Relaxed structures: amorphous Al68Mg25B7 oxide

A learned potential made each cell by melting and quenching, and DFT then relaxed it at 0 K.

A cell of the glass, with its volume free (Al29B3Mg11O59), relaxed in r2SCAN+rVV10:
102
Lattice="10.3702 0 0 0 10.3702 0 0 0 10.3702" pbc="T T T"
O 4.183 1.766 0.213
O 3.464 6.243 0.333
Al 7.389 5.093 0.826
Mg 9.425 9.779 0.806
O 2.669 3.8 0.884
Mg 2.452 0.358 1.007
Al 1.955 5.578 1.091
O 9.405 7.84 1.089
O 5.476 7.97 1.101
Al 3.706 7.62 1.457
O 6.047 4.295 1.694
O 3.691 9.452 1.731
Al 5.438 9.849 1.696
O 1.991 7.397 1.835
O 8.81 5.191 1.952
O 0.768 10.017 1.998
Mg 4.837 2.717 2.07
O 8.69 0.62 2.164
O 5.87 1.067 2.322
O 0.321 2.565 2.439
Al 1.896 3.276 2.428
O 6.984 6.65 2.419
B 5.94 7.594 2.443
Al 8.826 6.934 2.541
O 1.595 4.959 2.738
Al 10.278 0.949 2.893
Al 1.099 8.485 2.883
O 4.733 6.899 2.989
O 6.231 8.849 3.076
Al 7.351 0.996 3.245
O 3.141 2.266 3.154
Al 5.921 5.32 3.151
Mg 9.247 3.805 3.327
O 0.08 7.087 3.54
O 8.479 8.215 3.853
O 7.764 2.508 4.079
O 4.918 4.121 4.064
Al 1.172 5.793 4.266
B 7.23 8.823 4.358
O 1.722 9.001 4.434
O 7.121 5.016 4.511
Mg 3.529 8.025 4.533
O 0.054 0.841 4.597
O 7.422 10.229 4.585
O 2.814 6.238 4.672
O 10.341 4.546 4.795
Al 3.552 2.229 4.931
Al 6.438 3.359 4.989
Al 9.687 7.753 5.206
Al 3.956 5.111 5.29
O 5.287 1.899 5.384
O 6.746 8.006 5.44
Mg 8.856 0.702 5.676
O 2.674 0.933 5.715
Al 1.1 10.287 5.739
O 3.026 3.706 5.773
Al 6.961 6.184 5.876
O 8.678 6.496 6.015
O 0.697 6.704 5.986
O 4.265 8.958 5.981
O 5.168 6.071 6.064
O 9.794 9.215 6.217
Al 9.927 5.345 6.304
O 6.689 3.341 6.782
Al 3.514 10.221 6.817
Al 6.124 1.597 7.015
Mg 5.433 7.892 6.964
O 7.654 0.703 7.192
Mg 1.991 4.248 7.304
O 1.969 9.422 7.263
O 0.358 0.968 7.398
Mg 1.763 7.448 7.461
O 0.032 4.404 7.653
Mg 8.407 9.301 7.653
O 6.992 5.686 7.78
O 4.74 0.641 7.85
O 2.782 5.885 7.887
O 7.245 8.004 8.375
Al 6.544 4.026 8.479
O 2.404 2.916 8.596
Al 0.679 9.827 8.568
B 7.621 6.567 8.744
Al 0.986 1.933 8.773
O 4.727 7.656 8.803
Mg 8.486 1.537 8.894
O 6.473 2.16 8.927
O 9.035 6.329 8.912
Al 4.05 6.051 9.037
O 4.823 4.378 9.135
O 0.792 8.12 9.09
Al 9.7 4.456 9.322
O 9.299 10.069 9.262
Al 5.331 0.969 9.504
O 9.983 2.684 9.533
O 1.549 0.525 9.713
O 7.901 4.144 9.747
Al 3.556 3.265 9.827
Al 6.114 8.109 9.798
Al 10.16 7.084 10.037
O 6.955 6.487 10.093
O 6.039 9.938 10.282
O 0.546 5.495 10.357

A cell of the glass, with its volume free (Al29B3Mg10O58), relaxed in r2SCAN+rVV10:
100
Lattice="10.2993 0 0 0 10.2993 0 0 0 10.2993" pbc="T T T"
Mg 9.725 3.286 0.116
O 2.548 7.524 0.214
O 5.927 8.358 0.402
O 7.861 2.657 0.506
O 3.893 2.409 0.685
Mg 4.458 4.238 0.859
O 8.6 4.787 0.914
O 4.841 6.206 0.856
B 7.548 3.917 1
O 3.921 9.9 1.123
O 8.088 10.046 1.317
Al 7.233 1.283 1.411
O 6.336 4.219 1.482
Al 3.159 6.533 1.483
O 0.764 2.611 1.615
Al 9.66 6.166 1.619
O 0.532 10.089 1.693
Al 4.268 1.176 1.845
O 2.776 4.891 1.858
O 8.207 7.183 1.946
Al 4.923 8.702 1.868
Mg 6.554 6.071 2.044
Al 0.067 1.298 2.481
O 5.918 1.332 2.533
O 0.608 7.27 2.493
Al 1.5 3.905 2.56
Al 7.961 8.812 2.568
O 0.064 4.903 2.677
O 3.799 7.579 2.79
O 8.704 1.87 2.903
Al 0.587 8.902 2.986
O 6.228 8.698 3.148
O 3.434 1.092 3.328
O 9.263 9.198 3.725
B 8.676 2.853 3.922
O 6.35 6.135 4.003
O 7.473 3.532 4.08
Mg 0.335 6.103 4.128
O 0.613 0.905 4.155
O 2.007 3.421 4.199
O 1.961 8.981 4.219
Al 2.344 0.42 4.375
Mg 6.342 1.738 4.399
Al 3.058 7.582 4.418
Al 6.024 7.723 4.681
O 9.646 3.089 4.805
Al 7.53 5.14 4.842
O 2.138 6.166 4.865
O 8.945 6.198 5.025
O 7.72 0.529 5.324
Al 9.427 10.297 5.257
Al 0.85 2.382 5.509
Al 2.478 4.541 5.487
O 4.437 7.769 5.507
O 5.165 2.531 5.769
O 7.198 8.252 5.908
O 2.459 1.19 5.953
O 5.07 10.171 6.115
Al 8.804 7.489 6.238
O 9.915 8.852 6.261
O 6.842 4.951 6.45
Al 4.122 1.281 6.542
O 1.292 3.793 6.544
O 10.225 1.119 6.564
O 3.867 4.788 6.595
Al 6.777 9.998 6.65
Al 5.413 3.917 6.79
Al 4.481 8.569 7.218
Mg 1.123 9.797 7.377
O 8.931 6.426 7.673
O 7.217 1.018 7.844
Mg 8.944 1.91 7.804
O 3.012 9.27 7.774
Mg 0.384 4.68 7.958
Al 7.608 4.881 8.095
Al 3.347 5.592 8.14
O 5.984 9.037 8.114
O 4.319 1.867 8.217
O 1.68 6.135 8.198
O 4.481 6.939 8.269
O 6.248 3.623 8.388
O 8.988 3.816 8.399
Al 6.029 1.91 8.816
O 0.782 8.952 9.148
O 2.084 1.074 9.349
O 1.222 3.184 9.295
O 3.664 4.353 9.3
O 7.07 6.163 9.318
Al 8.592 7.128 9.267
O 8.334 8.828 9.327
B 0.954 1.811 9.375
Al 3.119 2.643 9.408
Al 1.21 7.296 9.431
O 9.963 1.369 9.5
Al 6.753 9.54 9.636
Al 5.518 6.943 9.685
Mg 2.71 9.528 9.82
O 6.207 0.834 10.205
O 10.041 6.607 10.185
Mg 9.753 9.822 10.298

A cell of the glass, with its volume free (Al29B3Mg11O59), relaxed in r2SCAN+rVV10:
102
Lattice="10.4145 0 0 0 10.4145 0 0 0 10.4145" pbc="T T T"
O 4.3 1.502 0.219
O 8.755 2.321 0.241
Mg 2.664 2.618 0.314
O 3.117 6.989 0.299
O 8.442 5.619 0.44
Mg 3.661 8.864 0.567
Mg 7.128 9.402 0.635
Mg 0.288 10.176 0.559
Al 4.958 4.7 0.721
O 5.868 6.197 0.686
O 0.87 1.658 0.765
O 6.202 3.506 0.859
O 0.585 5.823 1.03
O 6.884 0.974 1.126
O 5.351 9.139 1.252
Al 5.472 1.993 1.426
O 3.466 4.243 1.425
Al 1.832 7.009 1.452
Al 7.442 6.451 1.579
O 1.763 8.843 1.57
Al 8.263 1.772 1.997
O 8.022 8.097 1.971
O 9.27 0.325 2.417
O 9.34 3.111 2.582
Mg 0.493 1.896 2.697
Al 0.59 5.003 2.656
O 4.296 2.254 2.78
O 1.52 3.567 2.909
Al 5.404 9.079 2.986
Al 3.258 3.776 3.143
O 7.352 5.466 3.105
O 1.836 6.324 3.058
Al 2.016 9.469 3.248
Al 8.605 9.214 3.261
O 3.826 9.837 3.323
O 1.799 0.759 3.634
O 7.217 2.383 3.559
O 5.466 7.483 3.579
O 6.829 10.021 3.621
Al 8.311 3.985 3.742
O 0.026 8.969 3.786
Al 3.559 1.103 3.907
O 9.788 5.209 3.882
O 3.83 5.094 4.182
Al 6.869 6.789 4.23
Al 6.61 1.067 4.594
O 8.149 7.967 4.639
Al 2.578 6.459 4.7
O 2.05 8.322 4.668
O 2.929 2.802 4.891
B 0.688 8.542 4.898
O 4.906 1.219 5.145
Al 10.213 4.946 5.548
O 8.598 3.81 5.637
Al 4.817 5.344 5.607
O 6.461 5.904 5.674
B 1.88 2.579 5.787
O 1.306 5.857 5.788
O 3.824 6.739 6.009
O 7.443 0.815 6.137
O 0.771 3.323 6.103
O 0.154 8.449 6.138
Al 8.938 7.802 6.162
Al 4.129 2.219 6.375
O 2.335 1.562 6.625
O 4.882 3.887 6.614
O 9.295 6.146 6.642
O 5.379 9.18 6.734
Mg 8.469 2.277 6.91
Mg 7.693 5.099 6.88
Al 4.224 8.006 7.133
Al 6.827 9.931 7.193
Mg 1.024 7.131 7.433
O 8.231 8.832 7.387
O 2.552 8.487 7.621
Mg 1.074 1.073 8.025
O 4.664 1.956 8.03
Mg 1.172 4.165 7.964
Al 5.555 3.601 8.314
O 9.605 1.56 8.379
O 7.202 2.71 8.491
O 1.897 5.784 8.521
O 6.731 5.133 8.559
O 4.701 7.035 8.553
B 2.492 9.386 8.645
O 6.576 0.169 8.884
O 1.602 2.677 9.052
O 10.079 7.35 9.103
Al 8.775 8.506 9.058
O 1.334 9.901 9.127
Al 4.865 0.684 9.2
O 9.939 4.264 9.181
O 3.723 9.746 9.202
Al 3.394 6.033 9.262
O 4.363 4.51 9.422
Al 6.203 6.616 9.385
Al 8.037 1.182 9.457
O 7.272 7.912 9.662
Al 10.366 2.584 9.863
Mg 7.795 3.974 10.023
Al 9.959 5.836 10.02
O 8.902 9.985 10.026

A cell of the glass, with its volume free (Al29B3Mg11O59), relaxed in r2SCAN+rVV10:
102
Lattice="10.4148 0 0 0 10.4148 0 0 0 10.4148" pbc="T T T"
O 4.724 0.354 0.161
O 5.707 5.752 0.233
O 8.42 7.549 0.158
O 2.38 2.132 0.297
Al 6.465 4.07 0.265
B 0.982 2.235 0.37
O 7.397 1.231 0.502
O 2.461 9.362 0.637
O 0.682 6.031 0.663
Mg 8.969 0.252 0.931
O 0.359 1.175 1.042
Mg 9.572 4.333 0.986
O 3.262 4.538 0.966
O 5.417 2.893 1.332
Al 3.649 2.936 1.412
O 5.682 8.271 1.45
O 7.713 3.777 1.552
Al 2.201 5.69 1.617
Mg 9.666 7.327 1.629
Al 1.143 9.962 1.613
Al 5.189 6.585 1.734
O 10.03 9.184 1.66
Al 5.059 9.901 1.737
O 3.444 6.958 1.941
Al 6.923 1.999 2.102
O 0.119 3.407 2.55
O 9.159 5.72 2.627
O 6.137 0.465 2.704
O 8.673 1.48 2.861
Al 0.06 1.709 2.962
O 6.206 5.835 2.962
O 3.741 9.743 3.032
O 1.378 0.493 3.106
O 3.228 2.408 3.057
Al 7.595 4.739 3.054
O 1.709 5.277 3.234
Al 3.021 8.093 3.24
Al 0.009 4.811 3.606
O 1.332 7.999 3.642
O 6.758 2.996 3.739
Al 3.01 0.809 3.799
Mg 2.797 3.999 4.184
Al 8.458 2.375 4.457
O 3.975 7.421 4.533
Mg 6.368 0.043 4.581
O 8.643 4.264 4.555
Mg 5.332 6.051 4.665
O 10.227 2.016 4.799
O 4.523 4.343 4.859
Al 5.465 2.913 4.952
O 4.718 1.269 5.051
Al 0.71 7.253 5.081
O 0.223 5.541 5.228
O 2.303 0.694 5.513
O 7.626 1.293 5.538
O 9.412 7.502 5.663
Al 8.877 5.693 5.777
O 7.023 6.091 5.799
O 6.989 9.122 5.775
O 2.01 3.412 5.903
Al 1.091 1.898 5.968
Al 3.704 7.877 6.17
O 1.894 7.78 6.387
Al 3.79 0.641 6.469
Al 8.525 8.783 6.455
O 4.321 9.423 6.588
O 6.032 3.021 6.675
O 4.963 6.739 6.844
B 6.244 6.22 6.897
O 10.065 9.778 6.956
Al 7.184 1.728 7.153
O 8.785 5.012 7.428
Al 2.204 4.083 7.469
Al 1.076 8.812 7.609
Mg 6.007 9.12 7.595
O 0.747 1.88 7.7
O 3.74 1.717 7.864
O 8.645 2.061 7.991
Al 4.832 3.106 7.954
O 3.777 4.47 8.049
Al 9.82 0.771 8.114
O 7.865 8.36 8.072
O 6.324 0.577 8.173
O 6.595 5.738 8.153
O 0.963 4.903 8.295
B 7.84 5.12 8.407
Mg 9.849 3.563 8.459
O 2.367 9.603 8.48
O 0.206 7.68 8.69
Mg 4.487 6.087 8.985
O 4.948 8.185 9.161
O 5.873 2.972 9.332
Al 9.129 8.454 9.299
Al 1.097 6.286 9.362
O 2.728 6.875 9.382
Mg 3.03 0.758 9.51
O 9.528 10.161 9.487
O 8.066 4.567 9.617
Al 3.248 8.526 9.685
Al 6.083 1.221 9.817
O 0.193 3.155 10.213
Mg 6.565 7.634 10.169

A cell of the glass, with its volume free (Al29B3Mg10O58), relaxed in r2SCAN+rVV10:
100
Lattice="10.4265 0 0 0 10.4265 0 0 0 10.4265" pbc="T T T"
O 0.315 0.242 0.132
Al 6.534 8.934 0.098
O 5.276 5.575 0.171
Al 2.473 3.744 0.42
Al 3.751 6.456 0.389
O 9.07 6.545 0.434
O 5.355 10.204 0.389
O 4.119 3.251 0.713
Mg 7.164 5.909 0.737
Al 3.744 9.7 0.872
Mg 5.162 1.618 0.986
O 3.821 8.029 1.239
Mg 9.109 10.349 1.205
Al 10.329 7.37 1.298
O 9.868 2.344 1.418
O 6.657 7.784 1.461
Mg 7.726 2.69 1.638
O 3.242 0.443 2.013
O 1.75 3.814 2.03
O 7.065 4.509 2.133
O 7.68 0.718 2.171
O 9.633 8.71 2.221
O 3.663 5.726 2.253
Mg 5.042 4.155 2.365
O 0.634 6.404 2.524
O 5.634 2.209 2.784
Al 0.481 2.848 2.778
Al 2.055 5.405 2.814
Mg 4.896 7.488 2.78
Mg 7.72 8.305 3.094
Al 6.404 0.74 3.363
Al 2.461 0.365 3.564
O 5.785 9.462 3.63
O 10 4.055 3.653
Al 7.304 5.212 3.716
O 8.493 6.48 3.703
O 1.473 9.376 3.815
O 1.384 1.748 3.858
O 5.709 5.954 3.928
Al 10.239 8.903 3.93
Al 10.218 5.98 4.2
O 1.711 5.536 4.534
O 8.694 9.508 4.468
O 7.579 3.866 4.846
O 3.98 7.793 4.837
O 3.573 0.147 5.029
O 6.818 1.034 5.102
O 0.071 7.586 5.079
Al 9.285 3.73 5.234
Al 4.896 9.298 5.239
Al 4.765 6.296 5.367
Mg 1.993 7.982 5.383
Al 7.691 10.053 5.745
Mg 1.23 1.976 5.834
O 9.708 2.175 5.802
Al 6.663 2.666 5.813
O 9.898 5.199 5.894
O 5.132 3.308 6.005
O 6.435 8.864 6.129
Al 1.885 5.169 6.258
O 3.636 5.35 6.283
B 3.152 0.098 6.482
O 1.79 9.699 6.53
O 5.843 6.268 6.75
O 1.598 3.581 6.903
Mg 9.942 6.722 7.033
O 4.108 9.557 7.043
O 2.952 1.341 7.065
Al 4.937 4.501 7.239
O 1.526 6.648 7.218
O 7.633 2.544 7.288
O 8.484 10.394 7.279
Al 9.181 1.635 7.416
Al 6.625 7.64 7.432
B 0.828 10.107 7.398
O 0.49 0.961 7.573
O 8.348 7.668 7.777
Al 2.546 2.712 8.088
O 0.257 9.143 8.278
O 6.233 4.345 8.433
Al 8.844 9.182 8.502
O 3.87 3.736 8.58
Al 4.075 8.743 8.626
Al 7.606 3.296 8.936
O 10.347 5.836 8.935
O 5.832 8.351 8.911
O 9.18 2.232 9.119
Al 1.627 6.522 9.065
O 3.336 7.232 9.103
O 1.644 2.647 9.71
O 2.943 9.784 9.654
Al 5.208 3.952 9.833
O 8.363 4.704 9.756
B 9.316 5.661 9.806
Al 1.227 9.419 9.838
O 8.171 9.46 10.073
Al 0.076 1.955 10.22
O 6.55 2.714 10.338
O 2.311 5.409 10.335
O 1.017 7.809 10.421

A cell of the glass, with its volume free (Al29B3Mg11O59), relaxed in r2SCAN+rVV10:
102
Lattice="10.2783 0 0 0 10.2783 0 0 0 10.2783" pbc="T T T"
O 1.365 2.55 0.068
O 7.107 8.383 0.133
Al 5.732 2.582 0.163
O 4.33 9.364 0.323
Mg 3.209 0.716 0.438
O 9.491 5.144 0.459
Al 3.378 7.876 0.582
O 10.2 8.003 0.612
Al 8.567 9.435 0.739
O 2.339 4.623 0.836
Al 4.064 4.926 0.799
O 4.604 6.586 0.771
Al 8.419 3.739 0.882
Al 6.425 6.862 0.969
Al 5.928 9.491 1.016
O 9.883 0.313 1.179
O 7.194 0.383 1.345
O 4.591 1.841 1.25
O 6.81 3.18 1.384
Al 1 9.428 1.473
Al 9.362 6.699 1.625
Mg 0.507 1.87 1.772
O 2.267 8.151 1.949
O 2.072 0.582 2.001
O 7.602 6.126 2.065
O 9.068 2.814 2.279
O 5.8 8.276 2.286
O 8.72 8.444 2.358
O 4.608 4.496 2.475
Al 7.656 1.629 2.589
Al 5.002 2.75 2.703
O 9.821 5.886 3.13
O 1.119 2.611 3.355
O 0.703 9.504 3.541
O 3.427 2.434 3.614
B 2.268 3.253 3.559
O 6.298 2.165 3.692
Mg 9.923 3.949 3.695
Al 2.294 8.135 3.729
Al 2.061 0.546 3.77
Al 8.175 6.266 3.839
Al 5.331 7.786 3.843
O 8.252 0.529 3.917
O 2.259 4.552 3.928
Al 3.869 5.245 3.906
O 3.757 6.98 3.869
Al 9.155 9.286 3.852
O 3.297 9.562 4.288
O 6.438 6.548 4.492
O 8.234 4.73 4.887
O 8.573 7.83 4.929
O 1.244 7.427 4.952
Mg 6.894 1.189 5.284
O 5.655 8.796 5.275
O 1.933 1.164 5.439
O 4.551 4.478 5.354
Mg 3.539 2.38 5.545
O 10.081 2.95 5.598
B 1.323 6.305 5.723
Mg 6.466 4.889 5.768
Al 4.281 9.796 5.805
Al 6.989 7.714 5.962
O 4.956 1.143 6.054
Al 0.309 1.356 6.116
O 0.169 5.744 6.141
O 9.7 10.081 6.135
Al 9.36 4.392 6.207
Mg 10.102 8.094 6.336
O 2.494 6.065 6.367
Al 3.647 4.884 6.844
O 7.931 1.514 7.008
O 6.838 6.343 7.114
O 3.12 3.274 7.243
O 7.528 8.793 7.231
O 3.564 9.294 7.298
O 6.246 3.756 7.49
Al 8.484 10.185 7.496
O 1.168 8.657 7.66
O 8.817 4.251 7.836
Mg 3.075 7.43 7.77
O 0.827 1.371 7.867
Mg 4.868 2.01 7.859
O 4.384 5.928 7.986
Al 2.175 10.093 8.186
Al 7.642 2.752 8.261
Al 1.993 2.592 8.448
Al 5.925 5.259 8.482
O 9.721 6.892 8.564
Mg 7.735 7.441 8.676
O 3.203 1.285 8.782
O 1.202 4.328 8.946
Al 9.82 5.18 8.975
O 6.312 1.741 9.082
O 8.961 9.884 9.161
Al 0.726 8.032 9.281
Mg 10.04 1.145 9.613
O 2.348 7.285 9.573
O 8.728 2.687 9.746
O 4.898 4.033 9.817
O 6.912 5.914 9.76
O 1.562 9.785 9.906
B 1.583 3.944 10.264
